Relaxed structures from a DFT study of interstitial H next to interstitial H in Si2N2O (Cmc21)

They can include metastable forms, forms that only their symmetry keeps from distorting, and reference structures, such as a clean host or a free molecule. Many lattices were held, and may come from another functional. Learned potentials proposed many of the starting structures, and made any amorphous part.

A supercell with the defect (2 H, 64 N, 32 O and 64 Si atoms, charge +1, net moment 1 μB), relaxed in HSE06:
162
Lattice="4.4423 8.2515 -9.7118 -4.4423 -8.2515 -9.7118 -13.327 -2.7505 0" pbc="T T T"
N -1.945 -0.675 -18.664
Si -11.749 -3.571 -16.998
Si -10.457 -0.818 -16.991
Si -7.31 -0.836 -16.988
Si -1.566 -0.828 -16.99
O -13.321 -3.893 -16.755
O -8.881 -1.138 -16.757
N -11.378 -2.061 -16.242
N -6.38 -2.064 -16.24
N -2.491 -2.066 -16.237
N -6.945 0.685 -16.235
N -1.939 0.683 -16.234
Si -10.453 -4.661 -14.576
Si -7.31 -4.666 -14.565
Si -11.753 -1.912 -14.571
Si -6.009 -1.919 -14.564
Si -2.865 -1.916 -14.565
Si -10.462 0.834 -14.562
Si -1.569 0.834 -14.56
Si -7.321 0.83 -14.548
O -8.883 -4.346 -14.319
O -4.438 -1.593 -14.326
O -8.888 1.157 -14.322
O 0.003 1.157 -14.321
N -10.835 -6.171 -13.819
N -11.379 -3.423 -13.817
N -6.383 -3.426 -13.811
N -2.489 -3.422 -13.808
N -10.83 -0.676 -13.809
N -6.936 -0.678 -13.811
N -1.946 -0.672 -13.808
N -6.387 2.076 -13.815
N -2.496 2.078 -13.812
Si -10.459 -6.316 -12.161
Si -11.767 -3.564 -12.154
Si -7.301 -6.319 -12.141
Si -6 -3.57 -12.142
Si -2.86 -3.569 -12.136
Si -10.452 -0.825 -12.138
Si -7.308 -0.826 -12.136
Si -1.577 -0.82 -12.137
Si -6.014 1.927 -12.136
Si -2.869 1.928 -12.139
Si -1.568 4.671 -12.141
Si 1.576 4.674 -12.135
O -8.887 -6.618 -11.893
O -13.33 -3.895 -11.897
O -4.431 -3.898 -11.895
O -8.881 -1.152 -11.896
O -4.442 1.608 -11.901
O 0.003 4.354 -11.894
N -15.252 -7.555 -11.376
N -11.369 -7.569 -11.389
N -10.842 -4.814 -11.388
N -6.921 -4.815 -11.383
N -11.372 -2.074 -11.377
N -6.381 -2.066 -11.383
N -2.492 -2.063 -11.378
N -10.831 0.678 -11.379
N -6.938 0.685 -11.386
N -1.947 0.687 -11.381
N -6.389 3.437 -11.386
N -2.495 3.436 -11.383
N 1.952 6.183 -11.379
Si -10.43 -4.585 -9.754
Si -16.183 -10.163 -9.71
H -8.706 -7.678 -9.721
Si -11.806 -7.482 -9.748
Si -14.903 -7.402 -9.702
Si -5.998 -7.424 -9.711
Si -7.271 -4.662 -9.714
Si -11.763 -1.911 -9.712
Si -6.008 -1.909 -9.712
Si -2.868 -1.911 -9.708
Si -10.452 0.824 -9.709
Si -7.309 0.834 -9.712
Si -1.579 0.833 -9.709
Si -6.015 3.585 -9.713
Si -2.873 3.578 -9.712
Si -1.567 6.308 -9.715
Si 1.589 6.32 -9.706
O -4.43 -7.091 -9.47
O -8.864 -4.367 -9.478
O -4.438 -1.59 -9.466
O -8.882 1.145 -9.468
O -0.002 1.146 -9.464
O -4.443 3.906 -9.473
O 0.005 6.623 -9.456
O -13.314 -7.038 -9.435
H -9.781 -6.707 -9.278
N -15.253 -8.918 -8.957
N -11.372 -8.931 -8.957
N -10.686 -6.243 -8.995
N -6.379 -3.418 -8.951
N -10.829 -0.687 -8.951
N -6.935 -0.674 -8.957
N -1.945 -0.674 -8.951
N -6.389 2.078 -8.958
N -2.496 2.075 -8.953
N -6.93 4.833 -8.956
N -1.953 4.82 -8.951
N -6.919 -6.172 -8.95
N -11.39 -3.443 -8.949
N -2.494 -3.418 -8.948
N 1.958 4.817 -8.949
Si -7.277 -6.317 -7.273
Si -11.764 -3.56 -7.268
Si -6.007 -3.565 -7.278
Si -2.868 -3.569 -7.275
Si -10.45 -0.821 -7.278
Si -7.308 -0.82 -7.286
Si -1.579 -0.82 -7.279
Si -6.013 1.93 -7.288
Si -2.87 1.928 -7.28
Si -1.569 4.672 -7.28
Si 1.578 4.676 -7.279
Si -10.44 -6.326 -7.189
O -8.869 -6.645 -7.062
O -13.328 -3.896 -7.042
O -4.439 -3.896 -7.036
O -8.88 -1.148 -7.042
O -4.442 1.607 -7.04
O 0.004 4.356 -7.043
N -15.27 -7.563 -6.524
N -10.841 -4.814 -6.525
N -6.933 -4.809 -6.525
N -11.374 -2.064 -6.52
N -6.384 -2.061 -6.528
N -2.493 -2.063 -6.521
N -10.829 0.683 -6.523
N -6.937 0.689 -6.532
N -1.945 0.687 -6.524
N -6.384 3.44 -6.532
N -2.495 3.436 -6.524
Si -7.309 -4.664 -4.851
Si -6.007 -1.916 -4.858
Si -10.454 0.836 -4.852
Si -7.312 0.834 -4.865
Si -1.571 0.834 -4.853
Si -10.461 -4.658 -4.838
Si -11.754 -1.908 -4.846
Si -2.866 -1.915 -4.849
O -8.886 -4.345 -4.628
O -4.438 -1.594 -4.607
O -8.881 1.154 -4.609
O 0.001 1.161 -4.613
N -11.384 -3.42 -4.095
N -6.389 -3.421 -4.098
N -2.494 -3.425 -4.095
N -10.825 -0.671 -4.092
N -6.931 -0.672 -4.105
N -1.943 -0.673 -4.095
N -2.495 2.076 -4.098
Si -11.753 -3.568 -2.42
Si -10.45 -0.817 -2.421
Si -7.303 -0.837 -2.443
Si -1.572 -0.824 -2.424
O -13.326 -3.882 -2.175
O -8.873 -1.131 -2.172
N -11.369 -2.059 -1.669
N -6.382 -2.067 -1.673
N -1.953 0.684 -1.666
